Relaxed crystal structures

SrCeO3 (Pnma), relaxed in HSE06:
{"group": "Pnma", "cell": {"a": 6.14, "b": 8.568, "c": 5.987}, "sites": [["Sr", "4c", 0.0456, 0.25, 0.4871], ["Ce", "4a", 0, 0, 0], ["O", "4c", 0.4562, 0.25, 0.6058], ["O", "8d", 0.2026, 0.557, 0.7027]]}

Ce3Th4O14 (C2/m), relaxed in HSE06:
{"group": "C2/m", "cell": {"a": 12.298, "b": 5.503, "c": 8.704, "beta": 98.06}, "sites": [["Ce", "2a", 0, 0, 0], ["Ce", "4i", 0.4292, 0, 0.285], ["Th", "4i", 0.1417, 0, 0.4282], ["Th", "4i", 0.2862, 0, 0.8584], ["O", "4h", 0, 0.2567, 0.5], ["O", "8j", 0.0684, 0.2498, 0.2128], ["O", "8j", 0.1404, 0.2494, 0.9281], ["O", "8j", 0.2125, 0.2533, 0.6446]]}

CeSiO4 (I41/amd), relaxed in HSE06:
{"group": "I4_1/amd", "origin": 2, "cell": {"a": 6.964, "c": 6.189}, "sites": [["Ce", "4a", 0, 0.75, 0.125], ["Si", "4b", 0, 0.25, 0.375], ["O", "16h", 0, 0.0712, 0.2047]]}

CeTi2O5 (Pmmn), relaxed in HSE06:
{"group": "Pmmn", "origin": 2, "cell": {"a": 3.656, "b": 11.707, "c": 5.075}, "sites": [["Ce", "2a", 0.25, 0.25, 0.1374], ["Ti", "4e", 0.25, 0.5948, 0.3942], ["O", "2b", 0.25, 0.75, 0.5495], ["O", "4e", 0.25, 0.0779, 0.4571], ["O", "4e", 0.25, 0.6306, 0.0574]]}

Cs2CeO3 (Cmc21), relaxed in HSE06:
{"group": "Cmc2_1", "cell": {"a": 11.628, "b": 7.695, "c": 6.477}, "sites": [["Cs", "8b", 0.1651, 0.1403, 0], ["Ce", "4a", 0, 0.4095, 0.4674], ["O", "4a", 0, 0.1517, 0.4205], ["O", "8b", 0.119, 0.4866, 0.7253]]}

Li2Ba2CeO5 (C2/m), relaxed in HSE06:
{"group": "C2/m", "cell": {"a": 11.677, "b": 3.585, "c": 8.024, "beta": 116.93}, "sites": [["Li", "4i", 0.4421, 0, 0.6787], ["Ba", "4i", 0.1748, 0, 0.7007], ["Ce", "2a", 0, 0, 0], ["O", "2d", 0, 0.5, 0.5], ["O", "4i", 0.1369, 0, 0.2922], ["O", "4i", 0.404, 0, 0.0677]]}
